Relaxed structures from a DFT study of gaseous TaCl3(OEt); name: trichloro(ethoxo)tantalum

They can include metastable forms and fragments. An ion may have rearranged or come apart. Learned potentials proposed many of the starting structures.

The neutral form of TaCl3(OEt) (2 C, 3 Cl, 5 H, 1 O and 1 Ta atoms, doublet), relaxed in ωB97X-D3(BJ):
12
pbc="F F F"
Ta -0.345 1.442 1.276
Cl -2.619 1.515 1.617
Cl -0.095 3.232 -0.149
Cl 1.293 1.898 2.823
C 0.282 -0.727 -1.419
C 0.177 -1.348 -0.039
O -0.085 -0.361 0.951
H 0.48 -1.502 -2.164
H 1.095 0.002 -1.456
H -0.65 -0.223 -1.689
H 1.104 -1.853 0.242
H -0.639 -2.074 0.007

The cation of TaCl3(OEt) (2 C, 3 Cl, 5 H, 1 O and 1 Ta atoms, charge +1, singlet), relaxed in ωB97X-D3(BJ):
12
pbc="F F F"
Ta -0.39 1.555 1.424
Cl -2.513 1.621 2.086
Cl 0.006 3.176 -0.047
Cl 0.974 1.741 3.172
C 0.342 -0.881 -1.594
C 0.16 -1.23 -0.138
O -0.089 -0.008 0.629
H 0.53 -1.803 -2.148
H 1.196 -0.218 -1.738
H -0.557 -0.416 -2.004
H 1.048 -1.673 0.312
H -0.707 -1.864 0.047

The anion of TaCl3(OEt) (2 C, 3 Cl, 5 H, 1 O and 1 Ta atoms, charge -1, singlet), relaxed in ωB97X-D3(BJ):
12
pbc="F F F"
Ta -0.693 1.302 1.498
Cl -3.058 1.274 1.524
Cl -0.626 3.386 2.659
Cl 1.704 1.297 1.544
C 0.472 -0.683 -1.634
C 0.237 -1.178 -0.215
O -0.57 -0.289 0.494
H 1.094 -1.392 -2.19
H 0.975 0.285 -1.604
H -0.48 -0.561 -2.157
H 1.196 -1.278 0.308
H -0.25 -2.163 -0.228
